Relaxed structures from a DFT study of Si substituting for Ti at the metastable form of the coincidence interface of C54 TiSi2(001) with N-terminated TiN(111)

They can include metastable forms and reference structures, such as a clean host or a free molecule. Learned potentials proposed many of the starting structures, and made any amorphous part.

A periodic cell (N76Si81Ti96), relaxed in r2SCAN with the first 59 atoms held:
253
Lattice="11.873 4.1324 0 2.3153 12.3972 0 0.2345 0.0124 21.0248" pbc="T T T"
Ti 6.356 7.856 17.347
Ti 3.435 8.077 17.347
Ti 5.11 10.427 17.323
Ti 6.681 12.847 17.29
Ti 1.513 0.639 17.364
Ti 5.979 2.877 17.383
Ti 3.102 3.053 17.412
Ti 10.534 5.026 17.408
Ti 7.616 5.262 17.356
Ti 4.733 5.464 17.391
Ti 12.098 7.407 17.391
Ti 9.21 7.651 17.359
Ti 10.799 10.035 17.421
Ti 7.928 10.238 17.39
Ti 2.23 10.663 17.45
Ti 9.538 12.677 17.424
Ti 11.206 15.053 17.409
Ti 1.791 5.681 17.458
Ti 12.423 12.433 17.457
N 4.486 2.087 18.432
N 7.726 6.929 18.438
N 1.609 2.26 18.488
N 6.113 4.529 18.548
N 10.602 6.675 18.456
N 1.984 7.333 18.47
N 6.452 9.472 18.51
N 5.291 12.108 18.544
N 3.703 9.65 18.623
N 10.833 11.763 18.592
N 7.948 11.984 18.611
N 9.711 14.342 18.601
N 14.264 16.41 18.648
N 9.004 4.4 18.669
N 12.093 9.033 18.698
N 9.258 9.31 18.657
N 12.606 14.183 18.709
N 4.814 7.095 19.03
N 3.217 4.712 19.062
Si 6.618 12.36 19.894
Si 4.128 8.533 19.989
Ti 9.077 11.016 20.009
Ti 4.155 11.219 19.973
Si 8.97 5.514 20.142
Si 1.839 1.852 20.22
Ti 4.311 2.91 20.194
Si 4.253 5.746 20.193
Ti 6.744 7.011 20.166
Ti 11.431 7.12 20.215
Si 9.136 8.355 20.225
Si 6.536 9.832 20.239
Si 9.004 14.188 20.235
Ti 11.276 15.274 20.156
Si 6.627 4.293 20.251
Si 11.645 4.557 20.297
Si 11.561 9.672 20.328
Si 11.361 12.067 20.288
Si 13.204 13.62 20.29
Si 1.997 4.238 20.426
Ti 1.834 7.019 20.368
Ti 2.799 9.06 1.21
Si 7.56 11.802 1.223
Ti 5.251 13.246 1.191
Ti 9.988 4.945 1.296
Ti 5.235 4.983 1.306
Si 5.203 7.701 1.309
Ti 7.589 9.063 1.25
Si 5.217 10.571 1.28
Si 2.773 11.773 1.293
Ti 9.943 13.195 1.254
Si 5.278 2.243 1.394
Si 0.557 2.265 1.428
Si 7.564 3.538 1.369
Si 2.89 3.581 1.412
Si 2.921 6.33 1.38
Si 7.687 6.365 1.368
Si 9.955 7.647 1.408
Si 9.979 10.431 1.352
Si 12.348 14.67 1.351
Ti 12.401 9.083 1.462
Si 12.286 11.756 1.515
Ti 5.232 9.108 3.401
Si 2.887 10.475 3.444
Si 7.646 10.487 3.393
Si 5.167 11.844 3.387
Ti 7.592 13.196 3.442
Ti 0.502 0.799 3.467
Si 2.919 2.177 3.463
Si 5.245 3.558 3.489
Si 9.971 3.564 3.507
Ti 7.642 4.949 3.494
Ti 2.883 4.964 3.516
Si 10.047 6.33 3.505
Si 5.305 6.373 3.464
Si 2.821 7.719 3.457
Si 7.617 7.687 3.464
Si 12.34 7.666 3.545
Ti 10.01 9.076 3.51
Si 9.931 11.817 3.469
Ti 12.34 13.239 3.505
Si 10.004 14.604 3.476
Si 12.409 10.478 3.572
Si 6.466 8.423 5.533
Si 4.011 9.742 5.549
Ti 6.414 11.191 5.528
Si 4.076 1.51 5.609
Ti 1.728 2.905 5.625
Si 4.129 4.277 5.617
Si 8.869 4.259 5.621
Si 6.409 5.585 5.631
Ti 4.058 7.048 5.6
Si 1.721 8.417 5.645
Si 8.758 9.8 5.571
Ti 11.149 11.158 5.644
Si 4.089 12.573 5.551
Si 8.82 12.594 5.645
Ti 6.461 2.89 5.658
Si 1.667 5.599 5.666
Si 11.226 5.621 5.674
Ti 8.829 7.012 5.656
Si 11.201 8.426 5.689
Si 11.108 13.858 5.657
Ti 13.554 15.269 5.651
Si 1.829 1.5 7.65
Si 6.417 9.778 7.596
Ti 4.118 11.137 7.641
Si 3.958 5.605 7.658
Ti 6.385 7.031 7.686
Si 8.53 8.474 7.684
Ti 4.157 2.928 7.794
Si 11.381 4.262 7.816
Si 8.892 5.521 7.815
Ti 1.702 6.973 7.767
Ti 11.206 7.036 7.815
Si 4.142 8.4 7.814
Si 11.378 9.773 7.794
Ti 8.748 11.124 7.768
Si 11.155 12.542 7.792
Si 6.484 12.562 7.776
Si 13.422 13.841 7.847
Ti 11.21 15.279 7.77
Si 1.683 4.232 7.912
Si 6.584 4.298 7.867
Si 8.784 13.919 7.931
Si 8.01 6.899 9.537
Si 9.701 9.337 9.459
Si 3.231 9.768 9.517
Si 5.822 10.99 9.692
Si 5.642 8.081 9.816
Ti 5.025 5.405 9.89
Ti 3.732 12.83 9.864
Ti 10.397 5.042 10.024
Si 9.405 11.896 10.018
Ti 12.445 12.528 10.022
Si 5.927 2.84 10.074
Si 3.159 3.115 10.089
Si 1.772 5.773 10.099
Si 12.082 7.425 10.156
Si 11.141 15.105 10.252
N 6.224 9.507 10.77
N 1.672 2.421 10.931
N 3.165 4.756 10.918
N 9.619 14.459 11.046
N 4.486 2.268 11.105
N 11.834 4.12 11.149
N 4.897 7.106 11.095
N 12.354 9.003 11.056
N 10.846 11.783 11.079
N 5.211 12.064 11.064
N 8.982 4.235 11.227
N 6.098 4.41 11.18
N 10.751 6.716 11.19
N 7.784 6.912 11.231
N 1.875 7.254 11.156
N 9.409 9.285 11.181
N 3.466 9.684 11.225
N 8.153 11.933 11.234
N 12.391 14.144 11.204
Ti 3.043 1.336 12.342
Ti 7.872 8.603 12.314
Ti 6.598 11.195 12.312
Ti 3.645 11.387 12.343
Ti 9.163 5.976 12.38
Ti 6.262 6.165 12.39
Ti 3.315 6.451 12.353
Ti 10.718 8.348 12.409
Ti 4.91 8.787 12.367
Ti 2.007 8.988 12.378
Ti 12.239 10.757 12.414
Ti 8.16 13.565 12.396
Ti 12.746 15.743 12.425
Ti 7.485 3.656 12.466
Ti 4.606 3.835 12.507
Ti 1.757 4.033 12.511
Ti 12.03 5.723 12.468
Ti 9.476 10.949 12.452
Ti 10.993 13.356 12.487
N 1.527 0.658 13.621
N 3.108 3.046 13.64
N 4.718 5.494 13.631
N 1.833 5.69 13.643
N 9.221 7.649 13.617
N 6.338 7.859 13.582
N 3.425 8.064 13.618
N 7.935 10.23 13.604
N 5.064 10.442 13.578
N 6.688 12.846 13.605
N 5.988 2.864 13.65
N 10.523 5.029 13.652
N 7.637 5.265 13.661
N 12.125 7.429 13.653
N 10.827 10.013 13.685
N 2.194 10.648 13.652
N 12.407 12.406 13.658
N 9.541 12.644 13.678
N 11.192 15.036 13.683
Ti 7.708 6.911 14.835
Ti 8.059 11.903 14.832
Ti 5.184 12.107 14.809
Ti 4.48 2.162 14.869
Ti 1.629 2.353 14.887
Ti 9.013 4.303 14.893
Ti 6.104 4.53 14.926
Ti 3.236 4.749 14.914
Ti 10.631 6.701 14.897
Ti 4.835 7.106 14.851
Ti 1.946 7.309 14.918
Ti 12.218 9.088 14.912
Ti 9.328 9.314 14.874
Ti 6.447 9.501 14.857
Ti 3.569 9.721 14.87
Ti 12.566 14.07 14.915
Ti 9.68 14.322 14.913
Ti 14.198 16.462 14.914
Ti 10.94 11.696 14.952
N 2.993 1.401 16.1
N 7.507 3.582 16.143
N 12.007 5.739 16.132
N 9.124 5.975 16.133
N 6.208 6.186 16.132
N 10.718 8.384 16.142
N 7.822 8.576 16.1
N 4.957 8.768 16.088
N 6.572 11.165 16.066
N 3.709 11.373 16.131
N 8.181 13.593 16.106
N 4.597 3.811 16.154
N 1.733 4.019 16.159
N 3.329 6.394 16.166
N 2.066 8.996 16.16
N 12.32 10.753 16.192
N 9.421 10.984 16.17
N 11.055 13.378 16.174
N 12.712 15.741 16.166

A periodic cell (N76Si81Ti96), relaxed in r2SCAN with the first 59 atoms held:
253
Lattice="11.873 4.1324 0 2.3153 12.3972 0 0.2345 0.0124 21.0248" pbc="T T T"
Ti 6.356 7.856 17.347
Ti 3.435 8.077 17.347
Ti 5.11 10.427 17.323
Ti 6.681 12.847 17.29
Ti 1.513 0.639 17.364
Ti 5.979 2.877 17.383
Ti 3.102 3.053 17.412
Ti 10.534 5.026 17.408
Ti 7.616 5.262 17.356
Ti 4.733 5.464 17.391
Ti 12.098 7.407 17.391
Ti 9.21 7.651 17.359
Ti 10.799 10.035 17.421
Ti 7.928 10.238 17.39
Ti 2.23 10.663 17.45
Ti 9.538 12.677 17.424
Ti 11.206 15.053 17.409
Ti 1.791 5.681 17.458
Ti 12.423 12.433 17.457
N 4.486 2.087 18.432
N 7.726 6.929 18.438
N 1.609 2.26 18.488
N 6.113 4.529 18.548
N 10.602 6.675 18.456
N 1.984 7.333 18.47
N 6.452 9.472 18.51
N 5.291 12.108 18.544
N 3.703 9.65 18.623
N 10.833 11.763 18.592
N 7.948 11.984 18.611
N 9.711 14.342 18.601
N 14.264 16.41 18.648
N 9.004 4.4 18.669
N 12.093 9.033 18.698
N 9.258 9.31 18.657
N 12.606 14.183 18.709
N 4.814 7.095 19.03
N 3.217 4.712 19.062
Si 6.618 12.36 19.894
Si 4.128 8.533 19.989
Ti 9.077 11.016 20.009
Ti 4.155 11.219 19.973
Si 8.97 5.514 20.142
Si 1.839 1.852 20.22
Ti 4.311 2.91 20.194
Si 4.253 5.746 20.193
Ti 6.744 7.011 20.166
Ti 11.431 7.12 20.215
Si 9.136 8.355 20.225
Si 6.536 9.832 20.239
Si 9.004 14.188 20.235
Ti 11.276 15.274 20.156
Si 6.627 4.293 20.251
Si 11.645 4.557 20.297
Si 11.561 9.672 20.328
Si 11.361 12.067 20.288
Si 13.204 13.62 20.29
Si 1.997 4.238 20.426
Ti 1.834 7.019 20.368
Ti 2.781 9.048 1.206
Si 7.539 11.785 1.227
Ti 5.233 13.226 1.186
Ti 9.921 13.176 1.25
Ti 9.974 4.927 1.3
Ti 5.22 4.974 1.3
Si 5.187 7.692 1.311
Ti 7.572 9.055 1.265
Si 5.206 10.548 1.273
Si 2.747 11.746 1.274
Si 5.262 2.221 1.383
Si 0.54 2.261 1.413
Si 7.547 3.523 1.371
Si 2.88 3.572 1.4
Si 2.911 6.321 1.376
Si 7.668 6.354 1.379
Si 9.937 7.639 1.405
Si 9.965 10.415 1.357
Si 12.331 14.65 1.355
Ti 12.388 9.074 1.458
Si 12.266 11.752 1.51
Ti 0.451 0.781 3.426
Si 2.887 2.163 3.436
Ti 5.188 9.101 3.41
Si 2.862 10.469 3.448
Si 7.584 10.484 3.43
Si 5.129 11.803 3.377
Ti 7.553 13.177 3.441
Si 5.217 3.547 3.459
Si 9.935 3.534 3.516
Ti 7.604 4.928 3.507
Ti 2.836 4.951 3.497
Si 9.997 6.314 3.498
Si 5.257 6.362 3.461
Si 12.285 7.649 3.522
Si 2.776 7.709 3.459
Si 7.567 7.674 3.476
Ti 9.954 9.059 3.517
Si 9.885 11.792 3.457
Ti 12.305 13.221 3.516
Si 9.98 14.574 3.467
Si 12.354 10.468 3.562
Si 4.116 12.728 5.428
Si 3.872 9.609 5.528
Si 4.051 1.489 5.595
Ti 1.685 2.898 5.595
Ti 6.413 2.864 5.603
Si 4.09 4.249 5.57
Si 8.816 4.208 5.639
Si 1.597 5.571 5.627
Si 6.346 5.567 5.633
Si 11.173 5.588 5.639
Ti 4.006 7.026 5.611
Si 6.386 8.405 5.56
Si 8.692 9.768 5.581
Ti 11.084 11.117 5.643
Ti 6.317 11.166 5.608
Si 8.769 12.553 5.642
Ti 8.776 6.967 5.653
Si 1.66 8.38 5.676
Si 11.144 8.39 5.684
Si 11.052 13.81 5.673
Ti 13.513 15.21 5.676
Si 3.985 11.322 7.296
Si 3.85 5.498 7.624
Si 1.693 1.651 7.67
Ti 4.027 2.898 7.729
Ti 1.576 6.88 7.75
Ti 6.323 7.025 7.698
Si 8.504 8.428 7.684
Si 6.399 9.645 7.68
Si 11.229 4.236 7.771
Si 8.818 5.464 7.836
Ti 11.138 6.984 7.809
Si 11.279 9.708 7.785
Ti 8.634 11.076 7.783
Si 11.069 12.471 7.831
Si 8.681 13.865 7.836
Ti 11.112 15.219 7.813
Si 1.605 4.216 7.917
Si 6.452 4.265 7.852
Si 6.452 12.626 7.876
Si 13.364 13.687 7.897
Si 3.905 7.92 8.089
Si 7.976 6.865 9.543
Si 9.652 9.314 9.474
Si 3.45 9.958 9.489
Ti 3.805 12.646 9.709
Si 5.626 8.223 9.821
Si 5.946 10.955 9.758
Ti 4.972 5.527 9.882
Ti 10.445 5.01 10.021
Si 9.433 11.875 10.004
Ti 12.422 12.493 10.04
Ti 6.026 2.86 10.062
Si 3.191 3.096 10.1
Si 1.752 5.786 10.115
Si 12.097 7.409 10.158
Si 11.195 15.069 10.293
N 1.675 2.434 10.943
N 3.16 4.774 10.899
N 6.331 9.506 10.914
N 11.885 4.121 11.136
N 4.918 7.172 11.123
N 12.348 8.997 11.061
N 10.856 11.757 11.097
N 5.245 12.044 11.094
N 4.439 2.234 11.154
N 9.022 4.224 11.226
N 6.112 4.516 11.166
N 10.763 6.704 11.183
N 7.808 6.916 11.239
N 1.873 7.26 11.17
N 9.411 9.277 11.198
N 3.5 9.694 11.233
N 8.169 11.929 11.224
N 12.458 14.124 11.211
N 9.758 14.374 11.193
Ti 3.06 1.352 12.335
Ti 7.875 8.599 12.325
Ti 6.618 11.203 12.336
Ti 3.671 11.398 12.334
Ti 7.484 3.662 12.44
Ti 9.179 5.97 12.379
Ti 6.258 6.166 12.375
Ti 3.329 6.457 12.364
Ti 10.73 8.339 12.409
Ti 4.924 8.797 12.406
Ti 2.039 8.997 12.37
Ti 12.249 10.747 12.438
Ti 8.173 13.6 12.357
Ti 12.777 15.737 12.435
Ti 4.618 3.846 12.476
Ti 1.761 4.032 12.507
Ti 12.053 5.719 12.453
Ti 9.484 10.954 12.457
Ti 10.992 13.381 12.501
N 1.538 0.66 13.625
N 5.997 2.871 13.643
N 3.119 3.055 13.64
N 10.538 5.027 13.646
N 4.727 5.496 13.635
N 1.844 5.692 13.646
N 9.232 7.643 13.621
N 6.353 7.862 13.601
N 3.436 8.062 13.632
N 7.947 10.231 13.616
N 5.08 10.453 13.6
N 6.699 12.856 13.61
N 7.649 5.27 13.661
N 12.136 7.426 13.651
N 10.834 10.011 13.691
N 2.214 10.648 13.657
N 12.426 12.404 13.662
N 9.554 12.646 13.685
N 11.207 15.046 13.69
Ti 8.074 11.907 14.843
Ti 5.181 12.107 14.827
Ti 4.489 2.162 14.866
Ti 1.633 2.353 14.887
Ti 9.028 4.302 14.896
Ti 6.113 4.534 14.925
Ti 3.243 4.751 14.909
Ti 10.641 6.7 14.893
Ti 7.723 6.914 14.852
Ti 4.849 7.108 14.859
Ti 1.958 7.309 14.921
Ti 12.227 9.087 14.91
Ti 9.342 9.313 14.875
Ti 6.461 9.51 14.876
Ti 3.575 9.72 14.874
Ti 12.582 14.066 14.927
Ti 9.693 14.322 14.915
Ti 14.204 16.461 14.912
Ti 10.957 11.689 14.967
N 2.997 1.406 16.101
N 7.512 3.584 16.141
N 12.012 5.736 16.133
N 9.131 5.973 16.134
N 6.214 6.185 16.134
N 10.725 8.382 16.145
N 7.83 8.577 16.105
N 4.962 8.77 16.092
N 6.578 11.173 16.07
N 3.71 11.374 16.138
N 8.186 13.597 16.107
N 4.602 3.812 16.151
N 1.738 4.019 16.159
N 3.336 6.392 16.17
N 2.072 8.994 16.165
N 12.329 10.75 16.195
N 9.427 10.985 16.17
N 11.06 13.378 16.176
N 12.716 15.74 16.168

A periodic cell (N76Si81Ti96), relaxed in r2SCAN with the first 59 atoms held:
253
Lattice="11.873 4.1324 0 2.3153 12.3972 0 0.2345 0.0124 21.0248" pbc="T T T"
Ti 6.356 7.856 17.347
Ti 3.435 8.077 17.347
Ti 5.11 10.427 17.323
Ti 6.681 12.847 17.29
Ti 1.513 0.639 17.364
Ti 5.979 2.877 17.383
Ti 3.102 3.053 17.412
Ti 10.534 5.026 17.408
Ti 7.616 5.262 17.356
Ti 4.733 5.464 17.391
Ti 12.098 7.407 17.391
Ti 9.21 7.651 17.359
Ti 10.799 10.035 17.421
Ti 7.928 10.238 17.39
Ti 2.23 10.663 17.45
Ti 9.538 12.677 17.424
Ti 11.206 15.053 17.409
Ti 1.791 5.681 17.458
Ti 12.423 12.433 17.457
N 4.486 2.087 18.432
N 7.726 6.929 18.438
N 1.609 2.26 18.488
N 6.113 4.529 18.548
N 10.602 6.675 18.456
N 1.984 7.333 18.47
N 6.452 9.472 18.51
N 5.291 12.108 18.544
N 3.703 9.65 18.623
N 10.833 11.763 18.592
N 7.948 11.984 18.611
N 9.711 14.342 18.601
N 14.264 16.41 18.648
N 9.004 4.4 18.669
N 12.093 9.033 18.698
N 9.258 9.31 18.657
N 12.606 14.183 18.709
N 4.814 7.095 19.03
N 3.217 4.712 19.062
Si 6.618 12.36 19.894
Si 4.128 8.533 19.989
Ti 9.077 11.016 20.009
Ti 4.155 11.219 19.973
Si 8.97 5.514 20.142
Si 1.839 1.852 20.22
Ti 4.311 2.91 20.194
Si 4.253 5.746 20.193
Ti 6.744 7.011 20.166
Ti 11.431 7.12 20.215
Si 9.136 8.355 20.225
Si 6.536 9.832 20.239
Si 9.004 14.188 20.235
Ti 11.276 15.274 20.156
Si 6.627 4.293 20.251
Si 11.645 4.557 20.297
Si 11.561 9.672 20.328
Si 11.361 12.067 20.288
Si 13.204 13.62 20.29
Si 1.997 4.238 20.426
Ti 1.834 7.019 20.368
Ti 2.795 9.078 1.204
Si 7.554 11.818 1.214
Ti 9.945 13.209 1.247
Ti 5.246 13.262 1.197
Ti 5.23 5.008 1.303
Ti 9.986 4.961 1.294
Si 5.196 7.722 1.31
Ti 7.588 9.077 1.25
Si 9.976 10.444 1.347
Si 5.212 10.587 1.278
Si 2.768 11.791 1.289
Si 12.349 14.689 1.341
Si 0.555 2.274 1.426
Si 5.272 2.258 1.383
Si 2.888 3.597 1.412
Si 7.562 3.564 1.36
Si 2.926 6.346 1.372
Si 7.682 6.381 1.371
Si 9.949 7.665 1.403
Ti 12.397 9.097 1.463
Si 12.278 11.767 1.508
Ti 5.198 9.128 3.407
Si 2.854 10.494 3.434
Si 7.62 10.511 3.382
Si 5.137 11.866 3.385
Ti 7.56 13.214 3.427
Si 9.978 14.619 3.449
Ti 0.471 0.816 3.471
Si 2.883 2.207 3.471
Si 5.208 3.588 3.452
Si 9.936 3.584 3.5
Ti 2.843 5.002 3.518
Ti 7.608 4.971 3.496
Si 5.261 6.404 3.475
Si 10.022 6.354 3.499
Si 2.78 7.733 3.452
Si 7.592 7.713 3.46
Si 12.326 7.681 3.542
Ti 9.988 9.097 3.504
Si 9.908 11.832 3.456
Ti 12.305 13.263 3.484
Si 12.379 10.51 3.581
Si 6.436 8.448 5.533
Si 3.994 9.801 5.546
Si 8.733 9.842 5.548
Ti 6.393 11.226 5.517
Si 4.06 1.529 5.589
Ti 6.427 2.934 5.571
Si 4.105 4.313 5.591
Si 8.842 4.29 5.628
Si 6.374 5.631 5.625
Ti 8.793 7.029 5.647
Ti 4.019 7.11 5.633
Si 1.735 8.577 5.576
Si 4.064 12.617 5.56
Si 8.792 12.627 5.621
Si 11.072 13.928 5.634
Ti 13.529 15.316 5.647
Ti 1.709 2.978 5.664
Si 1.625 5.603 5.675
Si 11.168 5.647 5.672
Si 11.185 8.436 5.653
Ti 11.118 11.209 5.665
Si 13.123 11.369 7.526
Si 3.992 5.601 7.646
Si 8.504 8.522 7.632
Si 6.391 9.826 7.586
Ti 4.075 11.168 7.648
Si 1.767 1.53 7.67
Ti 4.049 2.958 7.727
Ti 6.364 7.061 7.696
Si 11.195 9.717 7.734
Si 6.437 4.309 7.848
Si 11.356 4.332 7.813
Si 8.796 5.542 7.827
Ti 11.161 7.092 7.831
Si 4.259 8.509 7.832
Ti 8.716 11.125 7.777
Si 6.435 12.578 7.779
Si 10.848 12.704 7.83
Si 8.666 13.979 7.768
Ti 11.081 15.314 7.802
Si 13.403 14.158 7.913
Si 1.654 4.164 8.065
Si 8.05 6.972 9.542
Si 9.637 9.278 9.492
Si 3.229 9.756 9.537
Si 5.84 11.002 9.701
Ti 4.978 5.417 9.919
Si 5.682 8.075 9.852
Ti 12.497 12.529 9.916
Ti 3.737 12.811 9.882
Ti 10.389 5.035 10.033
Si 9.459 11.827 10.033
Ti 6.036 2.827 10.066
Si 3.214 3.034 10.104
Si 1.814 5.607 10.117
Si 12.061 7.389 10.182
Si 11.183 15.068 10.283
N 6.239 9.513 10.777
N 1.661 2.395 10.938
N 3.196 4.696 10.959
N 1.894 7.169 11.012
N 4.907 7.112 11.111
N 12.339 8.968 11.076
N 10.889 11.735 11.082
N 5.219 12.055 11.073
N 4.444 2.195 11.163
N 11.839 4.11 11.154
N 9.002 4.21 11.238
N 6.132 4.48 11.19
N 10.743 6.696 11.211
N 7.796 6.917 11.238
N 9.41 9.275 11.219
N 3.494 9.686 11.245
N 8.182 11.913 11.234
N 12.449 14.115 11.18
N 9.758 14.348 11.191
Ti 3.324 6.433 12.346
Ti 7.882 8.586 12.348
Ti 2.014 8.953 12.343
Ti 6.614 11.191 12.319
Ti 3.058 1.335 12.364
Ti 9.162 5.955 12.387
Ti 6.267 6.141 12.387
Ti 10.727 8.336 12.429
Ti 4.917 8.784 12.38
Ti 12.264 10.746 12.378
Ti 3.66 11.377 12.358
Ti 8.179 13.576 12.36
Ti 12.77 15.722 12.429
Ti 7.484 3.638 12.453
Ti 4.614 3.823 12.48
Ti 1.766 4.008 12.517
Ti 12.032 5.704 12.484
Ti 9.489 10.942 12.473
Ti 11.001 13.359 12.475
N 1.53 0.646 13.633
N 4.724 5.481 13.634
N 1.842 5.677 13.632
N 9.226 7.637 13.629
N 6.344 7.853 13.594
N 3.433 8.049 13.612
N 7.947 10.227 13.615
N 5.078 10.436 13.585
N 12.43 12.386 13.642
N 6.7 12.837 13.613
N 5.999 2.851 13.655
N 3.119 3.039 13.654
N 10.525 5.012 13.656
N 7.645 5.255 13.67
N 12.132 7.415 13.662
N 10.847 10.004 13.683
N 2.204 10.625 13.651
N 9.561 12.636 13.684
N 11.207 15.023 13.691
Ti 8.071 11.896 14.839
Ti 5.177 12.092 14.827
Ti 4.489 2.151 14.869
Ti 1.628 2.34 14.899
Ti 9.024 4.291 14.897
Ti 6.113 4.523 14.93
Ti 3.241 4.738 14.913
Ti 10.634 6.692 14.901
Ti 7.714 6.908 14.852
Ti 4.845 7.101 14.852
Ti 1.961 7.296 14.914
Ti 12.227 9.081 14.912
Ti 9.339 9.309 14.883
Ti 6.456 9.504 14.866
Ti 3.576 9.709 14.866
Ti 12.586 14.049 14.917
Ti 9.697 14.308 14.921
Ti 14.2 16.454 14.925
Ti 10.967 11.679 14.951
N 2.997 1.398 16.102
N 7.511 3.576 16.144
N 12.008 5.732 16.137
N 9.126 5.967 16.136
N 6.21 6.181 16.134
N 10.723 8.38 16.145
N 7.827 8.575 16.104
N 4.961 8.764 16.088
N 6.578 11.167 16.07
N 3.709 11.365 16.137
N 8.187 13.59 16.108
N 4.602 3.806 16.152
N 1.738 4.014 16.161
N 3.336 6.387 16.168
N 2.073 8.987 16.16
N 12.331 10.745 16.195
N 9.43 10.983 16.169
N 11.064 13.37 16.175
N 12.713 15.73 16.168
